Relaxed structures: TiMnSb

Films of TiMnSb with (010) faces were cut to different thicknesses. Each has the bulk's composition, and bare surfaces. Indices refer to the conventional cell of the ordered crystal (Pnma). The in-plane lattice was held at the bulk's, and all atoms relaxed.

The (010) surface of TiMnSb (Pnma), 3.8 Å film, spin-polarized, relaxed in r2SCAN (doubtful):
12
Lattice="8.0479 0 0 0 6.8578 0 0 0 14.905" pbc="T T F"
Sb 4.859 1.754 6.017
Sb 7.212 5.183 6.017
Mn 7.581 2.467 6.551
Mn 4.491 5.896 6.551
Ti 2.547 3.13 6.996
Ti 1.477 6.559 6.996
Ti 6.57 0.299 7.909
Ti 5.501 3.727 7.909
Mn 3.557 0.962 8.354
Mn 0.467 4.391 8.354
Sb 0.836 1.675 8.888
Sb 3.188 5.104 8.888

The (010) surface of TiMnSb (Pnma), 3.8 Å film, spin-polarized, relaxed in PBEsol (doubtful):
12
Lattice="7.798 0 0 0 6.6844 0 0 0 14.905" pbc="T T F"
Sb 4.681 1.698 5.981
Sb 7.016 5.04 5.981
Mn 7.218 2.437 6.769
Mn 4.479 5.779 6.769
Ti 2.37 3.056 7.054
Ti 1.529 6.398 7.054
Ti 6.269 0.286 7.851
Ti 5.428 3.628 7.851
Mn 3.319 0.905 8.136
Mn 0.58 4.248 8.136
Sb 0.782 1.644 8.924
Sb 3.117 4.987 8.924

The (010) surface of TiMnSb (Pnma), 5.7 Å film, spin-polarized, relaxed in r2SCAN (doubtful):
18
Lattice="8.0479 0 0 0 6.8578 0 0 0 16.81" pbc="T T F"
Sb 4.54 1.761 6.043
Sb 7.532 5.19 6.043
Mn 7.213 2.492 6.453
Ti 1.984 3.273 6.541
Mn 4.859 5.921 6.453
Ti 2.04 6.702 6.541
Ti 6.315 0.257 8.405
Mn 3.545 0.943 8.405
Sb 0.812 1.549 8.405
Ti 5.757 3.686 8.405
Mn 0.479 4.372 8.405
Sb 3.212 4.978 8.405
Ti 1.984 3.273 10.269
Ti 2.04 6.702 10.269
Mn 7.213 2.492 10.357
Mn 4.859 5.921 10.357
Sb 4.54 1.761 10.767
Sb 7.532 5.19 10.767

The (010) surface of TiMnSb (Pnma), 5.7 Å film, spin-polarized, relaxed in PBEsol (doubtful):
18
Lattice="7.798 0 0 0 6.6844 0 0 0 16.81" pbc="T T F"
Sb 4.418 1.766 6.249
Sb 7.279 5.109 6.249
Ti 1.801 3.204 6.56
Ti 2.098 6.547 6.56
Mn 7.005 2.465 6.655
Mn 4.692 5.807 6.655
Ti 5.996 0.383 8.405
Mn 3.29 0.7 8.405
Sb 0.791 1.396 8.405
Ti 5.701 3.725 8.405
Mn 0.609 4.043 8.405
Sb 3.108 4.739 8.405
Mn 7.005 2.465 10.155
Mn 4.692 5.807 10.155
Ti 1.801 3.204 10.25
Ti 2.098 6.547 10.25
Sb 4.418 1.766 10.561
Sb 7.279 5.109 10.561
